Relaxed crystal structures

AuTe2I (Pmma), relaxed in r2SCAN+rVV10:
{"group": "Pmma", "cell": {"a": 14.16, "b": 4.029, "c": 4.784}, "sites": [["Au", "2a", 0, 0, 0], ["Te", "4j", 0.0769, 0.5, 0.2998], ["I", "2f", 0.25, 0.5, 0.833]]}

WMoTe2 (P-6), relaxed in r2SCAN+rVV10:
{"group": "P-6", "cell": {"a": 9.115, "c": 4.535}, "sites": [["Mo", "3j", 0.1904, 0.0539, 0], ["W", "3k", 0.8124, 0.9472, 0.5], ["Te", "3k", 0.4015, 0.114, 0.5], ["Te", "3j", 0.5998, 0.8863, 0]]}

MoTcTe2 (P-6), relaxed in r2SCAN+rVV10:
{"group": "P-6", "cell": {"a": 9.042, "c": 4.502}, "sites": [["Mo", "3j", 0.1881, 0.0525, 0], ["Tc", "3k", 0.8108, 0.947, 0.5], ["Te", "3k", 0.393, 0.11, 0.5], ["Te", "3j", 0.6018, 0.8906, 0]]}

WReTe2 (P-6), relaxed in r2SCAN+rVV10:
{"group": "P-6", "cell": {"a": 9.147, "c": 4.47}, "sites": [["W", "3j", 0.187, 0.052, 0], ["Re", "3k", 0.8123, 0.9478, 0.5], ["Te", "3k", 0.3952, 0.1097, 0.5], ["Te", "3j", 0.6001, 0.891, 0]]}

WReTe2 (Pm), relaxed in r2SCAN+rVV10:
{"group": "Pm", "cell": {"a": 9.152, "b": 4.466, "c": 9.046, "beta": 118.9}, "sites": [["Re", "1a", 0.187, 0, 0.052], ["W", "1a", 0.9447, 0, 0.1325], ["W", "1a", 0.8623, 0, 0.8126], ["Re", "1b", 0.8096, 0.5, 0.9486], ["W", "1b", 0.0515, 0.5, 0.8662], ["Re", "1b", 0.1337, 0.5, 0.1866], ["Te", "1b", 0.397, 0.5, 0.113], ["Te", "1b", 0.8922, 0.5, 0.2888], ["Te", "1b", 0.7106, 0.5, 0.6036], ["Te", "1a", 0.5987, 0, 0.8945], ["Te", "1a", 0.1155, 0, 0.7158], ["Te", "1a", 0.2886, 0, 0.3936]]}

MoReTe2 (Pm), relaxed in r2SCAN+rVV10:
{"group": "Pm", "cell": {"a": 9.112, "b": 4.48, "c": 9.009, "beta": 119.06}, "sites": [["Re", "1a", 0.187, 0, 0.052], ["Mo", "1a", 0.9447, 0, 0.1343], ["Mo", "1a", 0.8625, 0, 0.8115], ["Re", "1b", 0.811, 0.5, 0.9485], ["Mo", "1b", 0.0521, 0.5, 0.8643], ["Re", "1b", 0.1331, 0.5, 0.1854], ["Te", "1b", 0.3972, 0.5, 0.1131], ["Te", "1b", 0.8919, 0.5, 0.2879], ["Te", "1b", 0.7112, 0.5, 0.6052], ["Te", "1a", 0.6004, 0, 0.8946], ["Te", "1a", 0.1158, 0, 0.717], ["Te", "1a", 0.2877, 0, 0.3939]]}

WTe2Br (Pmmn), relaxed in r2SCAN+rVV10:
{"group": "Pmmn", "origin": 2, "cell": {"a": 3.57, "b": 18.797, "c": 6.241}, "sites": [["W", "4e", 0.25, 0.0057, 0.1752], ["Te", "4e", 0.25, 0.0729, 0.5748], ["Te", "4e", 0.25, 0.6106, 0.9151], ["Br", "2a", 0.25, 0.25, 0.3618], ["Br", "2a", 0.25, 0.25, 0.8423]]}

MoTcTe2 (Pm), relaxed in r2SCAN+rVV10:
{"group": "Pm", "cell": {"a": 9.04, "b": 4.494, "c": 8.944, "beta": 118.95}, "sites": [["Tc", "1a", 0.188, 0, 0.0525], ["Mo", "1a", 0.9429, 0, 0.1322], ["Mo", "1a", 0.8608, 0, 0.8107], ["Tc", "1b", 0.8067, 0.5, 0.947], ["Mo", "1b", 0.0514, 0.5, 0.8658], ["Tc", "1b", 0.1333, 0.5, 0.1881], ["Te", "1b", 0.3943, 0.5, 0.1146], ["Te", "1b", 0.8893, 0.5, 0.2852], ["Te", "1b", 0.7114, 0.5, 0.6048], ["Te", "1a", 0.5987, 0, 0.8921], ["Te", "1a", 0.115, 0, 0.717], ["Te", "1a", 0.2852, 0, 0.391]]}

WReTe2 (Pm), relaxed in LDA:
{"group": "Pm", "cell": {"a": 8.904, "b": 4.437, "c": 8.808, "beta": 118.86}, "sites": [["Re", "1a", 0.1885, 0, 0.0524], ["W", "1a", 0.9418, 0, 0.1375], ["W", "1a", 0.8562, 0, 0.809], ["Re", "1b", 0.8032, 0.5, 0.9491], ["W", "1b", 0.0495, 0.5, 0.8625], ["Re", "1b", 0.1346, 0.5, 0.191], ["Te", "1b", 0.4002, 0.5, 0.1122], ["Te", "1b", 0.8886, 0.5, 0.2951], ["Te", "1b", 0.7018, 0.5, 0.5986], ["Te", "1a", 0.5908, 0, 0.8964], ["Te", "1a", 0.1128, 0, 0.7097], ["Te", "1a", 0.2922, 0, 0.3995]]}

WReTe2 (Cm), relaxed in r2SCAN+rVV10:
{"group": "Im", "cell": {"a": 9.283, "b": 4.465, "c": 15.237, "beta": 87.55}, "sites": [["Re", "2a", 0.139, 0, 0.0516], ["W", "2a", 0.8553, 0, 0.0772], ["W", "2a", -0.0385, 0, 0.9154], ["Re", "2a", 0.5086, 0, 0.6144], ["Re", "2a", 0.331, 0, 0.4786], ["W", "2a", 0.6153, 0, 0.4522], ["Te", "2a", 0.8093, 0, 0.5934], ["Te", "2a", 0.2117, 0, 0.649], ["Te", "2a", 0.437, 0, 0.3037], ["Te", "2a", 0.0362, 0, 0.2253], ["Te", "2a", 0.6562, 0, 0.9399], ["Te", "2a", 0.2654, 0, 0.8834]]}

WReTe2 (P-4m2), relaxed in r2SCAN+rVV10:
{"group": "P-4m2", "cell": {"a": 3.881, "c": 6.637}, "sites": [["W", "1a", 0, 0, 0], ["Re", "1b", 0.5, 0.5, 0], ["Te", "2g", 0, 0.5, 0.2857]]}
